Relaxed structures: Na2Li2CaP2

A uniaxial stress strained Na2Li2CaP2 along [1-100]. Positive strain is tensile. Indices refer to the conventional cell of the ordered crystal (R-3m). The atoms and the rest of the lattice relaxed, so that the only stress is the imposed one.

Na2Li2CaP2 (R-3m), relaxed in LDA (GPAW):
{"group": "R-3m", "cell": {"a": 4.328, "c": 23.849}, "sites": [["Ca", "3a", 0, 0, 0], ["Li", "6c", 0, 0, 0.4032], ["Na", "6c", 0, 0, 0.1344], ["P", "6c", 0, 0, 0.2614]]}

Na2Li2CaP2 (R-3m), -0.8% uniaxial strain along [1-100], relaxed in r2SCAN (our DFT code):
{"group": "C2/m", "cell": {"a": 7.542, "b": 4.396, "c": 8.569, "beta": 107.01}, "sites": [["Ca", "2a", 0, 0, 0], ["Li", "4i", 0.0939, 0.5, 0.7847], ["Na", "4i", 0.1349, 0, 0.4021], ["P", "4i", 0.2408, 0.5, 0.2199]]}

Na2Li2CaP2 (R-3m), -0.8% uniaxial strain along [1-100], relaxed in PBEsol (our DFT code):
{"group": "C2/m", "cell": {"a": 7.514, "b": 4.378, "c": 8.496, "beta": 107.11}, "sites": [["Ca", "2a", 0, 0, 0], ["Li", "4i", 0.0958, 0.5, 0.7903], ["Na", "4i", 0.1347, 0, 0.4017], ["P", "4i", 0.2392, 0.5, 0.215]]}

Na2Li2CaP2 (R-3m), -0.8% uniaxial strain along [1-100], relaxed in LDA (GPAW):
{"group": "C2/m", "cell": {"a": 7.436, "b": 4.332, "c": 8.347, "beta": 107.24}, "sites": [["Ca", "2a", 0, 0, 0], ["Li", "4i", 0.0956, 0.5, 0.7891], ["Na", "4i", 0.1352, 0, 0.4031], ["P", "4i", 0.2395, 0.5, 0.2162]]}

Na2Li2CaP2 (R-3m), -1.6% uniaxial strain along [1-100], relaxed in r2SCAN (our DFT code):
{"group": "C2/m", "cell": {"a": 7.481, "b": 4.401, "c": 8.581, "beta": 106.79}, "sites": [["Ca", "2a", 0, 0, 0], ["Li", "4i", 0.0928, 0.5, 0.7839], ["Na", "4i", 0.1356, 0, 0.4019], ["P", "4i", 0.2418, 0.5, 0.2201]]}

Na2Li2CaP2 (R-3m), -1.6% uniaxial strain along [1-100], relaxed in PBEsol (our DFT code):
{"group": "C2/m", "cell": {"a": 7.453, "b": 4.383, "c": 8.511, "beta": 106.91}, "sites": [["Ca", "2a", 0, 0, 0], ["Li", "4i", 0.0947, 0.5, 0.7893], ["Na", "4i", 0.1355, 0, 0.4014], ["P", "4i", 0.2401, 0.5, 0.2153]]}

Na2Li2CaP2 (R-3m), -1.6% uniaxial strain along [1-100], relaxed in LDA (GPAW):
{"group": "C2/m", "cell": {"a": 7.376, "b": 4.337, "c": 8.364, "beta": 107.04}, "sites": [["Ca", "2a", 0, 0, 0], ["Li", "4i", 0.0945, 0.5, 0.7879], ["Na", "4i", 0.1359, 0, 0.4029], ["P", "4i", 0.2404, 0.5, 0.2165]]}

Na2Li2CaP2 (R-3m), -2.4% uniaxial strain along [1-100], relaxed in r2SCAN (our DFT code):
{"group": "C2/m", "cell": {"a": 7.421, "b": 4.406, "c": 8.592, "beta": 106.58}, "sites": [["Ca", "2a", 0, 0, 0], ["Li", "4i", 0.0918, 0.5, 0.7832], ["Na", "4i", 0.1364, 0, 0.4017], ["P", "4i", 0.2427, 0.5, 0.2203]]}

Na2Li2CaP2 (R-3m), -2.4% uniaxial strain along [1-100], relaxed in PBEsol (our DFT code):
{"group": "C2/m", "cell": {"a": 7.392, "b": 4.387, "c": 8.527, "beta": 106.71}, "sites": [["Ca", "2a", 0, 0, 0], ["Li", "4i", 0.0937, 0.5, 0.7884], ["Na", "4i", 0.1363, 0, 0.4012], ["P", "4i", 0.2411, 0.5, 0.2156]]}

Na2Li2CaP2 (R-3m), -2.4% uniaxial strain along [1-100], relaxed in LDA (GPAW):
{"group": "C2/m", "cell": {"a": 7.316, "b": 4.341, "c": 8.379, "beta": 106.84}, "sites": [["Ca", "2a", 0, 0, 0], ["Li", "4i", 0.0935, 0.5, 0.7869], ["Na", "4i", 0.1367, 0, 0.4028], ["P", "4i", 0.2413, 0.5, 0.2168]]}

Na2Li2CaP2 (R-3m), -2.4% uniaxial strain along [1-100], other dimensions held, relaxed in r2SCAN (our DFT code):
{"group": "C2/m", "cell": {"a": 7.421, "b": 4.39, "c": 8.542, "beta": 106.83}, "sites": [["Ca", "2a", 0, 0, 0], ["Li", "4i", 0.0921, 0.5, 0.7834], ["Na", "4i", 0.1366, 0, 0.4027], ["P", "4i", 0.2424, 0.5, 0.2204]]}

Na2Li2CaP2 (R-3m), -2.4% uniaxial strain along [1-100], other dimensions held, relaxed in PBEsol (our DFT code):
{"group": "C2/m", "cell": {"a": 7.392, "b": 4.373, "c": 8.463, "beta": 106.93}, "sites": [["Ca", "2a", 0, 0, 0], ["Li", "4i", 0.094, 0.5, 0.7886], ["Na", "4i", 0.1365, 0, 0.4024], ["P", "4i", 0.2408, 0.5, 0.2158]]}

Na2Li2CaP2 (R-3m), -2.4% uniaxial strain along [1-100], other dimensions held, relaxed in LDA (GPAW):
{"group": "C2/m", "cell": {"a": 7.316, "b": 4.328, "c": 8.315, "beta": 107.05}, "sites": [["Ca", "2a", 0, 0, 0], ["Li", "4i", 0.0939, 0.5, 0.7874], ["Na", "4i", 0.1369, 0, 0.4038], ["P", "4i", 0.241, 0.5, 0.2169]]}
